Relaxed structures: amorphous Tb1O0.91N0.39 on 4H-SiC

The learned potential PET-MAD made the insulator by melting and quenching. DFT then relaxed each cell, the stacks only partly.

A cell of the glass alone (N17O39Tb43), relaxed in r2SCAN:
99
Lattice="11.8226 -0.0436 -0.3229 -0.0436 11.5917 0.0059 -0.3229 0.0059 11.7555" pbc="T T T"
N 9.869 3.087 0.076
O 8.871 6.239 0.261
N 0.23 6.376 0.391
O 6.012 7.585 0.393
Tb 2.035 11.123 0.594
Tb 10.61 1.023 0.728
Tb 7.568 3.206 0.652
Tb 4.208 2.437 0.752
Tb 6.841 11.364 0.939
O 3.285 6.545 0.999
Tb 10.463 5.114 1.097
Tb 4.147 8.707 1.275
N 2.45 3.715 1.486
O 5.689 4.35 1.455
O 8.897 0.127 1.594
Tb 7.355 6.435 1.87
O 3.437 0.81 2.02
O 0.649 0.572 2.06
N 1.994 9.4 2.129
Tb 1.3 7.241 2.279
O 5.603 10.125 2.337
O 8.457 4.439 2.505
N 6.535 1.562 2.572
Tb 3.915 5.159 2.79
N 8.25 8.027 2.954
Tb 1.969 2.263 3.135
O 11.178 5.946 3.053
Tb 8.536 0.891 3.623
Tb 4.818 0.318 3.654
Tb 6.505 3.571 3.709
Tb 0.595 10.695 3.819
O 5.954 5.865 3.901
N 2.559 6.558 3.951
Tb 10.037 7.545 4.043
Tb 6.725 9.039 4.01
N 4.022 3.156 4.08
Tb 10.129 4.346 4.41
O 10.69 0.546 4.455
O 0.409 3.349 4.462
O 8.402 2.803 4.721
N 11.191 9.269 4.845
O 1.902 0.505 4.939
O 7.695 10.878 4.887
O 4.628 9.814 4.995
Tb 1.905 4.919 5.365
Tb 3.489 7.921 5.466
O 4.947 0.669 5.915
N 9.665 6.334 5.948
Tb 9.786 10.712 6.003
O 6.653 8.2 6.13
Tb 0.209 1.849 6.235
Tb 6.063 5.937 6.233
Tb 4.327 2.792 6.303
O 10.601 3.484 6.383
N 3.927 5.893 6.482
Tb 6.048 10.406 6.702
Tb 2.945 11.216 6.712
N 6.343 3.738 6.922
O 0.891 6.011 6.877
Tb 0.289 8.184 6.941
Tb 8.45 2.804 6.971
O 2.191 3.244 6.983
N 2.247 9.104 6.979
O 10.317 0.832 7.347
Tb 8.665 7.959 7.438
O 8.069 10.176 7.585
Tb 10.916 5.262 7.663
O 10.674 9.416 7.811
O 1.408 0.643 7.928
Tb 2.815 5.835 8.42
O 4.518 10.239 8.377
O 4.303 1.702 8.491
O 9.121 4.177 8.626
O 7.742 1.746 8.829
O 7.172 7.224 8.857
O 9.964 6.885 8.962
Tb 5.935 3.047 9.143
Tb -0.165 11.176 9.108
Tb 2.264 2.481 9.165
O 1.1 7.252 9.225
Tb 2.69 8.939 9.347
Tb 8.347 11.373 9.404
O 0.33 3.705 9.746
N 4.048 7.261 9.669
Tb 10.221 2.643 9.752
Tb 8.285 5.734 9.953
Tb 4.666 0.102 10.068
N 3.36 4.265 10.112
Tb 5.881 8.525 10.088
Tb 11.442 7.873 10.267
N 10.408 0.414 10.389
O 0.88 9.839 10.551
N 6.646 10.626 10.574
O 6.554 4.515 10.666
O 2.789 1.14 10.947
O 5.804 1.722 11.339
Tb 4.645 5.717 11.269
O 3.662 9.987 11.293
Tb 1.466 4.884 11.493

A cell of the glass alone (N17O39Tb43), relaxed in r2SCAN:
99
Lattice="11.7418 0.1876 -0.2127 0.1876 12.1043 -0.1116 -0.2127 -0.1116 11.4232" pbc="T T T"
Tb 8.388 8.297 -0.083
Tb 5.961 10.672 -0.136
Tb 11.774 11.304 0.049
O 10.161 9.699 0.068
O 10.398 3.583 0.184
N 7.796 0.369 0.31
O 10.214 6.766 0.403
N 1.567 6.411 0.602
N 4.48 0.345 0.725
O 4.422 9.209 0.752
O 1.472 9.351 0.816
O 1.53 0.234 0.985
Tb 9.285 1.921 1.254
N 1.879 3.249 1.364
Tb 0.256 4.876 1.458
O 7.495 6.694 1.515
O 7.213 9.431 1.491
O 4.552 5.491 1.642
Tb 6.595 4.718 1.666
Tb 3.257 10.972 1.711
Tb 8.892 11.003 1.916
N 10.828 12.207 1.876
O 7.342 2.656 2.055
Tb 5.332 7.818 2.208
Tb 0.627 1.527 2.636
Tb 5.585 0.96 2.676
Tb 1.68 7.769 2.694
Tb 3.239 4.164 2.925
Tb 8.669 7.675 3.236
O 10.206 2.483 3.418
O 1.192 5.658 3.384
O 7.502 0.111 3.512
N 3.589 8.283 3.633
N 4.797 11.258 3.633
O 1.893 11.944 3.561
N 4.296 2.434 3.794
N 9.338 9.7 3.873
O 6.759 4.545 4.046
O 6.644 8.001 4.015
Tb 8.069 2.708 4.208
O 0.949 9.272 4.214
Tb 11.446 11.159 4.185
Tb 6.785 10.324 4.292
O 1.287 2.866 4.385
Tb 3.013 10.205 4.613
O 3.979 5.402 4.923
Tb 2.787 1.332 5.121
O 8.888 6.971 5.318
Tb 1.749 4.874 5.4
Tb 11.148 2.735 5.582
Tb 5.15 3.566 5.64
Tb 6.887 6.129 5.583
O 9.179 3.846 5.792
Tb 3.837 7.416 5.849
O 6.877 1.964 5.905
O 0.549 0.561 6.019
Tb 9.293 9.194 6.131
O 11.026 10.533 6.395
O 3.051 3.307 6.466
O 1.905 6.759 6.615
O 2.984 9.475 6.637
N 7.225 10.285 6.597
O 0.136 4.483 6.777
Tb 10.004 5.701 6.948
O 3.911 0.602 7.049
O 5.644 7.284 7.046
Tb 6.142 0.29 7.054
N 6.5 4.567 7.212
O 10.599 7.805 7.323
Tb 0.777 8.703 7.32
O 10.41 1.962 7.576
Tb 8.102 3.02 7.68
Tb 0.043 12.014 7.975
Tb 3.204 11.042 8.243
Tb 6.373 8.935 8.308
Tb 2.917 2.506 8.465
Tb 1.551 5.734 8.584
N 7.056 1.177 8.85
N 9.63 4.495 8.8
O 1.251 10.258 8.806
Tb 5.813 5.569 9.07
O 1.794 0.786 9.176
O 1.047 7.676 9.352
N 4.594 9.799 9.402
Tb 11.115 2.97 9.492
N 1.438 3.743 9.643
N 3.598 6.228 9.57
O 7.393 7.02 9.64
Tb 8.591 11.746 9.715
O 10.529 0.422 9.973
O 7.491 9.84 9.982
O 4.097 2.808 10.282
Tb 3.049 8.31 10.366
Tb 8.771 5.101 10.678
Tb 6.125 1.981 10.754
N 6.764 4.138 10.825
Tb 11.615 7.943 10.969
Tb 2.969 4.813 11.203
Tb 2.515 1.537 11.351

A cell of the glass alone (N17O39Tb43), relaxed in r2SCAN:
99
Lattice="11.8464 0.2023 0.2663 0.2023 11.8994 -0.0897 0.2663 -0.0897 11.8662" pbc="T T T"
O 0.308 2.915 0.244
Tb 6.418 8.488 0.157
Tb 7.485 3.078 0.348
Tb 9.271 6.8 0.41
Tb 9.415 10.521 0.421
N 2.201 6.515 0.536
O 3.018 3.676 0.617
O 3.401 0.725 1.017
O 10.529 8.732 1.019
N 4.701 9.727 1.092
O 1.739 9.393 1.419
Tb 10.588 1.884 1.555
N 10.594 5.285 1.588
Tb 1.14 4.729 1.681
N 7.573 7.447 1.682
O 5.941 3.736 1.804
N 10.248 11.705 2.085
Tb 3.887 2.54 2.284
O 8.576 2.658 2.369
Tb 6.177 5.868 2.426
Tb 2.781 7.572 2.545
Tb 3.249 10.823 2.459
Tb 11.626 10.075 2.841
O 2.005 3.257 3.25
Tb 9.854 4.375 3.542
O 4.432 6.429 3.543
N 1.443 6.158 3.572
Tb 8.899 7.613 3.641
O 10.979 2.369 3.707
O 7.713 5.265 3.783
Tb 6.926 3.1 3.91
O 3.18 0.773 3.99
O 3.54 9.237 4.039
Tb 9.068 0.825 4.069
O 0.889 11.145 4.121
O 4.771 3.437 4.253
Tb 1.014 1.613 4.462
N 10.576 8.952 4.459
Tb 3.053 4.855 4.652
N 6.725 1.091 4.78
O 10.026 6.063 4.956
N 7.331 7.883 5.199
Tb 11.903 7.222 5.328
Tb 4.975 7.816 5.371
O 8.696 3.344 5.52
Tb 4.59 1.609 5.599
Tb 2.605 10.32 5.814
N 9.479 11.695 5.839
Tb 7.988 5.78 6.091
Tb 8.297 9.733 6.124
Tb 11.322 10.499 6.193
O 3.708 6.178 6.301
O 1.155 8.608 6.256
O 0.461 2.546 6.409
O 3.031 3.392 6.486
O 3.578 0.149 7.027
Tb 7.66 1.052 6.967
N 4.028 9.014 7.03
O 0.484 6.01 7.202
Tb 10.179 3.512 7.264
N 0.958 11.316 7.297
O 5.791 2.472 7.394
O 6.356 5.913 7.506
O 9.804 9.004 7.644
Tb 4.651 4.611 7.663
Tb 2.457 7.522 7.786
N 7.226 10.872 7.817
Tb 1.833 1.257 7.938
Tb 1.476 4.202 7.961
N 9.203 5.46 8.046
Tb 5.001 10.613 8.108
O 9.131 1.995 8.336
Tb 10.569 7.051 8.593
O 2.998 5.542 8.936
O 11.642 3.315 9.256
Tb 0.735 10.388 9.294
Tb 8.581 9.894 9.367
Tb 5.359 2.252 9.528
N 3.184 2.619 9.466
Tb 7.442 5.803 9.487
Tb 10.546 1.217 9.761
O 5.723 4.334 9.857
N 1.794 8.488 9.854
O 0.995 0.543 10.017
O 4.504 10.572 10.226
N 10.419 10.917 10.237
O 8.387 7.754 10.289
O 11.221 6.395 10.607
Tb 3.837 5.204 10.979
O 5.169 7.098 11.066
Tb 10.89 4.221 11.183
O 6.402 1.53 11.328
Tb 2.338 1.794 11.333
O 8.584 4.849 11.284
Tb 3.607 8.764 11.31
O 9.78 2.216 11.522
Tb 0.738 7.504 11.536
O 7.609 10.35 11.46
Tb 5.652 11.467 11.806

A cell of the glass alone (N17O39Tb43), relaxed in r2SCAN:
99
Lattice="11.8421 -0.3283 0.0798 -0.3283 11.7308 0.3301 0.0798 0.3301 11.966" pbc="T T T"
Tb 6.449 0.638 0.107
N 11.225 10.084 0.667
Tb 9.829 0.123 0.888
O 7.02 4.846 0.858
Tb 2.132 2.87 1.002
Tb 4.288 7.932 1.074
Tb 7.429 9.095 1.092
O 8.868 7.455 1.248
O 8.368 1.767 1.304
O 4.297 2.87 1.373
N 2.56 9.362 1.509
O 10.11 4.377 1.627
O 0.279 7.32 1.587
Tb 5.077 4.833 1.917
O 5.894 0.352 2.234
Tb 0.802 11.478 2.179
Tb 10.405 8.505 2.419
Tb 8.416 5.738 2.48
N 5.644 9.201 2.529
N 11.341 0.89 2.576
O 8.798 10.214 2.726
Tb 3.839 10.6 2.823
O 1.685 4.058 2.889
O 3.686 6.669 2.913
N 2.709 0.695 3.247
Tb 9.464 2.368 3.165
Tb 11.594 4.994 3.309
Tb 1.739 8.044 3.291
Tb 4.672 1.765 3.437
O 6.515 6.244 3.493
O 10.133 6.671 3.78
N 0.169 9.714 3.849
O 4.812 3.873 3.995
Tb 6.891 10.972 4.092
Tb 1.073 2.18 4.231
O 8.241 3.941 4.255
O 8.796 0.7 4.439
Tb 5.197 7.946 4.362
O 3.241 9.259 4.473
Tb 2.989 5.054 4.557
O 11.021 3.376 4.695
Tb 10.225 11.054 4.675
O 1.039 6.326 4.8
O 5.769 0.561 4.983
Tb 6.415 4.83 5.127
N 0.406 0.452 5.5
Tb 1.509 10.493 5.507
O 6.413 9.341 5.641
O 9.371 9.298 5.672
O 4.621 6.174 5.782
Tb 10.792 7.639 5.865
N 2.105 3.485 5.96
Tb 9.154 3.535 6.358
Tb 0.43 4.905 6.641
O 10.237 5.553 6.788
N 0.685 9.019 7.027
Tb 6.257 0.629 7.064
N 7.361 4.843 7.205
Tb 7.882 9.176 7.292
Tb 0.103 1.379 7.409
O 7.888 1.942 7.647
O 10.962 3.002 7.694
Tb 5.267 6.513 7.864
Tb 3.102 3.319 7.975
O 9.699 8.018 8.032
O 4.721 1.673 8.278
O 1.573 4.929 8.541
Tb 8.868 6.025 8.572
O 6.985 10.792 8.56
O 7.017 7.602 8.73
Tb 2.113 8.665 8.805
Tb 11.184 9.357 8.795
Tb 6.509 3.457 8.875
O 1.623 1.938 9.034
N 10.392 11.366 9.024
N 4.607 4.787 9.131
N 4.098 7.877 9.283
Tb 8.828 0.675 9.478
Tb -0.019 3.721 9.817
Tb 5.622 9.506 9.944
N 1.568 10.524 9.968
Tb 3.326 0.517 10.054
O 7.671 4.905 10.082
Tb 2.865 5.836 10.312
O 10.343 4.991 10.369
Tb 0.237 0.496 10.512
O 7.391 2.245 10.548
O 1.07 7.546 10.46
N 10.451 1.764 10.889
Tb 6.227 6.296 10.967
O 4.868 11.402 11.088
N 1.283 4.64 11.519
Tb 8.777 3.696 11.644
N 6.168 8.389 11.669
O 2.09 1.174 11.85
O 7.832 11.339 11.85
Tb 11.612 5.858 11.945
Tb 1.114 9.3 11.94
O 4.29 6.143 12.086

A cell of the glass alone (N17O39Tb43), relaxed in r2SCAN:
99
Lattice="11.7263 -0.1014 -0.1249 -0.1014 11.6057 -0.2464 -0.1249 -0.2464 11.9245" pbc="T T T"
Tb 5.435 5.004 -0.157
Tb 2.251 10.323 -0.002
N 7.697 5.185 0.169
O 5.588 2.783 0.344
Tb 0.039 7.044 0.405
Tb 5.718 8.078 0.585
O 9.912 10.917 0.734
N 9.724 2.143 0.812
O 3.567 0.649 0.96
N 4.066 9.421 1.02
Tb 11.439 3.539 1.187
O 7.868 8.411 1.427
O 6.581 0.326 1.74
N 4.656 6.177 1.656
Tb 8.77 6.339 1.687
O 1.154 10.766 1.817
N 1.931 3.07 1.873
O 10.631 7.716 2.081
Tb 8.737 0.726 2.201
O 1.428 6.394 2.256
Tb 10.975 9.856 2.392
Tb 5.617 2.309 2.482
Tb 3.196 7.83 2.643
Tb 2.211 1.069 2.707
O 10.418 4.944 2.666
Tb 4.937 10.614 2.797
O 5.665 8.407 3.171
Tb 2.768 4.625 3.423
O 7.848 6.188 3.632
Tb 7.753 9.037 3.628
Tb 5.593 6.189 3.718
N 9.427 10.764 3.673
O 4.2 1.083 3.775
O 7.532 2.299 3.795
Tb -0.101 6.737 3.842
O 4.911 3.915 3.904
O 3.483 9.679 4.227
Tb 9.136 4.354 4.424
O 6.593 10.791 4.422
N 3.374 6.582 4.522
O 0.169 8.971 4.485
O 1.427 0.826 4.877
Tb 1.752 10.349 5.129
O 1.977 3.554 5.266
Tb 8.498 0.681 5.41
N 10.531 5.758 5.517
O 9.834 2.563 5.619
Tb 6.232 3.135 5.645
O 8.416 8.529 5.634
Tb 3.354 1.799 5.757
Tb 10.293 9.493 5.916
Tb 0.276 2.43 6.114
Tb 5.392 10.118 6.174
N 7.439 4.76 6.363
Tb 3.046 7.548 6.512
Tb 8.679 6.691 6.73
O 9.687 11.358 6.742
O 4.072 0.113 6.969
N 7.26 1.634 7.067
O 5.016 8.084 7.081
O 1.917 9.566 7.118
O 4.592 3.178 7.224
Tb -0.066 5.996 7.524
O 1.847 1.625 7.56
O 10.636 7.982 7.583
Tb 8.635 3.269 7.819
O 0.368 3.802 7.877
Tb 2.602 3.869 8.143
N 2.248 6.131 8.054
N 6.334 10.57 8.08
Tb 5.892 5.24 8.34
Tb 5.519 1.218 8.521
O 9.941 5.091 8.593
O 7.498 6.926 8.604
Tb 2.296 -0.195 8.715
Tb 8.382 -0.042 8.745
Tb 6.03 8.494 9.041
N 7.175 3.96 9.418
O 9.639 1.965 9.607
Tb 11.264 8.874 9.56
Tb 11.274 3.446 9.765
O 9.555 10.358 9.842
O 3.869 0.573 10.086
Tb 8.647 5.852 10.229
Tb 2.871 6.434 10.205
N 0.789 10.849 10.188
O 6.914 0.919 10.341
N 3.082 4.16 10.327
N 5.076 6.693 10.301
N 9.942 7.604 11.005
O 6.412 9.474 11.035
O 1.291 7.956 11.093
Tb 10.794 0.394 11.204
O 0.524 2.239 11.288
Tb 7.828 2.715 11.312
O 10.893 4.777 11.478
Tb 5.444 -0.113 11.639
Tb 8.572 9.246 11.573
Tb 2.723 2.285 11.657

A cell of the glass alone (N17O39Tb43), relaxed in r2SCAN:
99
Lattice="11.6427 0.0499 0.124 0.0499 11.7466 -0.4158 0.124 -0.4158 11.5838" pbc="T T T"
Tb 5.429 9.635 -0.275
O 1.962 3.013 -0.019
O 7.694 2.472 0.089
O 10.782 3.488 0.103
N 1.591 6.031 0.469
O 4.567 3.185 0.589
O 4.325 7.915 0.631
O 6.999 5.744 0.681
O 9.833 6.556 0.721
N 1.889 0.072 0.902
O 10.884 9.187 0.909
O 10.258 0.505 1.063
N 7.414 8.863 1.192
Tb 4.078 0.976 1.254
Tb 0.451 1.715 1.265
Tb 6.412 3.802 1.526
Tb 2.68 4.105 1.713
Tb 10.571 4.811 1.864
Tb 0.719 10.426 1.911
Tb 5.971 7.171 1.998
O 4.749 10.835 1.96
Tb 8.609 1.621 2.125
Tb 2.787 7.294 2.159
O 4.228 5.562 2.294
O 6.306 1.397 2.356
Tb 9.526 8.148 2.352
Tb 6.877 10.811 2.519
O 8.848 3.723 2.651
O 0.658 3.798 2.915
O 3.282 2.275 2.993
N 2.156 9.25 3.053
O 0.304 0.711 3.372
O 10.191 6.177 3.618
N 6.174 4.161 3.765
O 4.709 7.76 3.836
Tb 3.835 10.389 3.902
O 7.909 7.488 3.975
N 10.843 9.36 3.953
N 8.345 0.284 4.069
O 1.997 6.38 4.247
Tb 5.271 2.24 4.271
Tb 8.134 5.108 4.447
Tb 10.439 11.549 4.445
Tb 4.46 5.34 4.601
O 6.049 10.281 4.557
Tb 1.84 2.137 4.705
Tb 0.189 5.28 4.709
Tb 1.178 8.412 4.836
Tb 6.258 8.072 5.278
Tb 9.547 8.308 5.52
N 3.113 0.444 5.664
N 3.671 3.511 5.767
O 6.073 5.949 6.016
O 0.789 3.767 6.106
Tb 7.261 -0.098 6.153
O 6.177 1.839 6.272
N 9.125 4.363 6.347
O 11.272 7.192 6.433
N 8.973 10.269 6.485
N 11.277 0.802 6.696
N 2.161 9.238 6.724
Tb 1.57 11.425 6.823
Tb 10.651 2.918 7.188
O 8.29 7.402 7.164
Tb 4.106 1.769 7.31
O 5.738 8.412 7.34
Tb 7.301 3.312 7.506
Tb 2.55 4.843 7.473
Tb 4.294 9.937 7.762
O 6.289 11.1 7.775
Tb 9.808 5.977 7.993
Tb 6.158 6.419 8.222
Tb 0.626 8.286 8.197
Tb 7.699 9.309 8.246
Tb 9.958 -0.059 8.339
N 8.696 1.954 8.567
O 3.108 0.086 8.719
O 2.542 3.114 8.72
O 5.675 2.423 8.995
N 4.276 5.467 9.027
N 1.227 6.153 8.998
N 11.746 10.676 9.012
O 10.752 4.11 9.053
O 7.97 5.15 9.215
O 8.587 10.825 9.648
O 10.018 7.727 9.697
O 3.924 9.081 9.711
O 6.735 7.978 9.848
Tb 6.871 0.715 10.002
Tb 2.169 10.63 10.044
Tb 4.213 3.475 10.142
Tb 0.946 3.959 10.258
Tb 3.113 6.977 10.271
Tb 9.084 3.336 10.354
O 1.361 8.595 10.404
Tb 10.362 10.151 10.796
Tb 8.195 6.838 11.017
O 5.418 -0.377 11.231
Tb 11.7 7.028 11.198

A periodic stack with two interfaces, and hydrogen caps where the channel is cut (C120H24N19O45Si120Tb41), relaxed in r2SCAN:
369
Lattice="9.2284 5.328 0 -9.2284 5.328 0 0 0 47.4241" pbc="T T T"
Si -4.631 2.677 0.014
Si -3.087 5.297 0.011
Si 6.038 5.369 0.034
Si 1.541 2.635 0.088
Si -1.598 2.666 0.068
Si 4.604 2.675 0.056
Si 3.048 5.279 0.054
C 7.645 4.435 0.533
C -0.02 7.063 0.524
C 1.541 9.74 0.486
C -0.032 1.762 0.623
C -3.089 7.084 0.621
C 3.056 7.084 0.582
C -4.619 4.434 0.652
C -1.558 4.428 0.66
C 1.517 4.411 0.671
C 4.582 4.427 0.695
C -6.146 7.099 0.675
C 6.113 7.113 0.677
Si 1.541 9.756 2.449
Si -0.007 1.77 2.511
Si -4.614 4.438 2.52
Si -1.54 4.44 2.525
Si 1.533 4.436 2.531
Si 4.608 4.437 2.543
Si 7.683 4.438 2.475
Si -6.148 7.101 2.534
Si -3.076 7.099 2.51
Si 0 7.096 2.466
Si 3.069 7.105 2.49
Si 6.144 7.107 2.536
C -1.538 0.888 3.142
C 1.538 0.888 3.142
C -6.152 3.552 3.142
C -3.076 3.552 3.142
C 0 3.552 3.142
C 3.076 3.552 3.142
C 6.152 3.552 3.142
C -4.614 6.216 3.142
C -1.538 6.216 3.142
C 1.538 6.216 3.142
C 4.614 6.216 3.142
C 0 8.88 3.142
Si -1.538 0.888 5.036
Si 1.538 0.888 5.036
Si -6.152 3.552 5.036
Si -3.076 3.552 5.036
Si 0 3.552 5.036
Si 3.076 3.552 5.036
Si 6.152 3.552 5.036
Si -4.614 6.216 5.036
Si -1.538 6.216 5.036
Si 1.538 6.216 5.036
Si 4.614 6.216 5.036
Si 0 8.88 5.036
C -3.076 1.776 5.666
C 0 1.776 5.666
C 3.076 1.776 5.666
C -7.69 4.44 5.666
C -4.614 4.44 5.666
C -1.538 4.44 5.666
C 1.538 4.44 5.666
C 4.614 4.44 5.666
C 7.69 4.44 5.666
C -3.076 7.104 5.666
C 0 7.104 5.666
C 3.076 7.104 5.666
Si -3.076 1.776 7.554
Si 0 1.776 7.554
Si 3.076 1.776 7.554
Si -7.69 4.44 7.554
Si -4.614 4.44 7.554
Si -1.538 4.44 7.554
Si 1.538 4.44 7.554
Si 4.614 4.44 7.554
Si 7.69 4.44 7.554
Si -3.076 7.104 7.554
Si 0 7.104 7.554
Si 3.076 7.104 7.554
C 0 0 8.178
C -4.614 2.664 8.178
C -1.538 2.664 8.178
C 1.538 2.664 8.178
C 4.614 2.664 8.178
C -6.152 5.328 8.178
C -3.076 5.328 8.178
C 0 5.328 8.178
C 3.076 5.328 8.178
C 6.152 5.328 8.178
C -1.538 7.992 8.178
C 1.538 7.992 8.178
Si 0 0 10.071
Si -4.614 2.664 10.071
Si -1.538 2.664 10.071
Si 1.538 2.664 10.071
Si 4.614 2.664 10.071
Si -6.152 5.328 10.071
Si -3.076 5.328 10.071
Si 0 5.328 10.071
Si 3.076 5.328 10.071
Si 6.152 5.328 10.071
Si -1.538 7.992 10.071
Si 1.538 7.992 10.071
C -3.076 1.776 10.702
C 0 1.776 10.702
C 3.076 1.776 10.702
C -7.69 4.44 10.702
C -4.614 4.44 10.702
C -1.538 4.44 10.702
C 1.538 4.44 10.702
C 4.614 4.44 10.702
C 7.69 4.44 10.702
C -3.076 7.104 10.702
C 0 7.104 10.702
C 3.076 7.104 10.702
H -3.076 1.776 11.772
H 0 1.776 11.772
H 3.076 1.776 11.772
H -7.69 4.44 11.772
H -4.614 4.44 11.772
H -1.538 4.44 11.772
H 1.538 4.44 11.772
H 4.614 4.44 11.772
H 7.69 4.44 11.772
H -3.076 7.104 11.772
H 0 7.104 11.772
H 3.076 7.104 11.772
H -3.076 1.776 15.632
H 0 1.776 15.632
H 3.076 1.776 15.632
H -7.69 4.44 15.632
H -4.614 4.44 15.632
H -1.538 4.44 15.632
H 1.538 4.44 15.632
H 4.614 4.44 15.632
H 7.69 4.44 15.632
H -3.076 7.104 15.632
H 0 7.104 15.632
H 3.076 7.104 15.632
C -3.076 1.776 16.702
C 0 1.776 16.702
C 3.076 1.776 16.702
C -7.69 4.44 16.702
C -4.614 4.44 16.702
C -1.538 4.44 16.702
C 1.538 4.44 16.702
C 4.614 4.44 16.702
C 7.69 4.44 16.702
C -3.076 7.104 16.702
C 0 7.104 16.702
C 3.076 7.104 16.702
Si 0 0 17.333
Si -4.614 2.664 17.333
Si -1.538 2.664 17.333
Si 1.538 2.664 17.333
Si 4.614 2.664 17.333
Si -6.152 5.328 17.333
Si -3.076 5.328 17.333
Si 0 5.328 17.333
Si 3.076 5.328 17.333
Si 6.152 5.328 17.333
Si -1.538 7.992 17.333
Si 1.538 7.992 17.333
C 0 0 19.227
C -4.614 2.664 19.227
C -1.538 2.664 19.227
C 1.538 2.664 19.227
C 4.614 2.664 19.227
C -6.152 5.328 19.227
C -3.076 5.328 19.227
C 0 5.328 19.227
C 3.076 5.328 19.227
C 6.152 5.328 19.227
C -1.538 7.992 19.227
C 1.538 7.992 19.227
Si -3.076 1.776 19.85
Si 0 1.776 19.85
Si 3.076 1.776 19.85
Si -7.69 4.44 19.85
Si -4.614 4.44 19.85
Si -1.538 4.44 19.85
Si 1.538 4.44 19.85
Si 4.614 4.44 19.85
Si 7.69 4.44 19.85
Si -3.076 7.104 19.85
Si 0 7.104 19.85
Si 3.076 7.104 19.85
C -3.076 1.776 21.738
C 0 1.776 21.738
C 3.076 1.776 21.738
C -7.69 4.44 21.738
C -4.614 4.44 21.738
C -1.538 4.44 21.738
C 1.538 4.44 21.738
C 4.614 4.44 21.738
C 7.69 4.44 21.738
C -3.076 7.104 21.738
C 0 7.104 21.738
C 3.076 7.104 21.738
Si -1.538 0.888 22.369
Si 1.538 0.888 22.369
Si -6.152 3.552 22.369
Si -3.076 3.552 22.369
Si 0 3.552 22.369
Si 3.076 3.552 22.369
Si 6.152 3.552 22.369
Si -4.614 6.216 22.369
Si -1.538 6.216 22.369
Si 1.538 6.216 22.369
Si 4.614 6.216 22.369
Si 0 8.88 22.369
C -1.538 0.888 24.262
C 1.538 0.888 24.262
C -6.152 3.552 24.262
C -3.076 3.552 24.262
C 0 3.552 24.262
C 3.076 3.552 24.262
C 6.152 3.552 24.262
C -4.614 6.216 24.262
C -1.538 6.216 24.262
C 1.538 6.216 24.262
C 4.614 6.216 24.262
C 0 8.88 24.262
Si 0.012 1.783 24.841
Si -4.615 4.43 24.914
Si -1.542 4.443 24.863
Si 4.612 4.448 24.861
Si 1.541 4.454 24.905
Si -6.153 7.099 24.854
Si -3.07 7.104 24.858
Si 0.023 7.104 24.938
Si 6.151 7.086 24.855
Si -1.524 9.765 24.908
Si 3.079 7.126 24.968
Si 1.531 9.761 24.951
C 0.051 1.832 26.718
C 6.179 7.042 26.739
C -4.583 4.438 26.796
C -1.556 4.454 26.795
C 1.558 4.47 26.781
C 4.61 4.46 26.763
C -6.134 7.092 26.768
C -3.048 7.121 26.776
C -1.507 9.767 26.788
C -7.711 4.473 26.867
C 0.036 7.087 26.852
C 3.122 7.167 26.885
Si -1.534 2.647 27.05
Si 4.626 2.683 27.053
Si 1.585 2.715 27.385
Si -6.123 5.295 27.419
Si 6.178 5.268 27.419
Si -3.099 5.354 27.449
Si -1.488 8 27.422
Si -0.037 0.111 27.507
Si 0.015 5.295 27.455
Si 3.082 5.384 27.506
Si -4.475 2.675 27.56
Si 1.56 8.027 27.614
O 1.683 2.688 29.002
O 6.113 5.121 29.033
O -6.038 5.338 29.041
O -1.524 7.947 29.047
N -0.27 0.544 29.133
O -0.117 5.07 29.086
O -3.069 5.524 29.066
N -3.946 2.706 29.182
N 3.135 5.369 29.163
O 1.486 8.108 29.244
Tb -1.506 2.54 30.438
Tb 1.646 4.463 30.427
Tb -7.591 6.216 30.38
Tb 4.684 6.216 30.443
Tb -1.415 9.738 30.375
Tb -4.508 4.513 30.541
Tb -1.503 6.253 30.559
Tb 1.635 8.007 31.533
O 0.542 9.937 31.648
N 0.571 2.608 31.706
O 0.525 6.012 31.692
N 6.866 6.189 31.71
N -2.449 4.419 31.802
O -5.644 6.154 31.818
O 3.864 7.982 31.774
O -2.23 7.949 31.946
O 3.583 4.692 32.199
Tb 2.91 2.559 33.097
Tb 5.947 4.303 33.12
Tb -0.264 0.91 33.155
Tb -3.495 2.675 33.334
Tb -0.296 4.372 33.276
Tb -3.319 6.176 33.595
O 1.654 7.826 33.853
Tb 2.824 5.965 34.22
N -1.45 2.616 34.346
N -4.434 8.084 34.314
O 1.667 1.024 34.42
O 7.925 4.625 34.415
O 1.691 3.999 34.477
O 5.193 5.96 34.58
N -4.09 4.323 34.816
N -1.31 5.904 34.752
Tb -0.228 8.024 34.981
Tb -6.452 4.608 35.301
Tb -2.085 4.186 35.968
Tb 7.232 6.153 35.954
Tb 4.49 4.11 36.124
Tb 1.378 2.349 36.25
O 2.99 5.83 36.364
O 1.135 8.817 36.457
O 6.39 4.448 37.035
N -0.766 2.403 37.118
O -6.589 5.824 37.102
O 2.999 3.307 37.51
Tb 2.401 5.483 38.484
Tb 1.826 9.39 38.568
Tb -5.345 7.03 38.905
Tb -2.15 9.114 39.04
Tb -0.729 3.018 39.316
O 0.54 4.794 39.433
N 2.85 7.388 39.698
N -3.283 7.388 39.909
N -0.041 9.162 39.868
O -6.302 5.428 39.975
O -2.56 3.728 40.296
O 3.028 3.114 40.417
N 6.202 5.398 40.441
O 0.23 1.722 40.696
Tb 4.997 7.429 40.839
Tb -1.936 5.85 41.11
Tb 1.291 8.139 41.33
Tb 8.255 5.483 41.505
Tb 4.963 3.695 41.617
Tb 2.23 1.287 41.681
Tb 1.583 4.628 41.657
N 0.221 6.394 42.209
O -8.126 4.79 42.607
N 3.457 5.054 42.815
O -4.724 2.782 42.89
O -5.261 7.258 43.013
O 1.263 2.97 43.063
O -2.575 8.551 43.074
O -2.458 5.334 43.154
O -1.725 1.21 43.343
Tb -3.137 3.519 44.322
Tb -3.547 6.887 44.333
Tb -0.243 6.617 44.44
Tb 3.498 6.725 44.408
Tb 3.009 3.447 44.462
Tb -0.109 2.14 44.593
Tb 7.219 4.69 44.639
Tb -7.467 4.506 44.724
N 1.531 7.754 45.451
N -0.051 0.069 45.59
O -1.677 7.909 45.688
O -4.611 2.754 45.793
O 4.633 2.755 45.846
O -0.015 5.001 45.763
O -3.075 5.252 45.797
O -5.922 5.485 45.779
O 1.583 2.579 45.889
O -1.733 2.719 45.854
O 3.009 5.172 45.855
O 5.764 5.515 45.851
Si 1.528 7.903 47.226
Si 9.205 5.332 47.32
Si -0.015 5.227 47.391
Si -6.095 5.361 47.402
Si -1.58 7.956 47.374
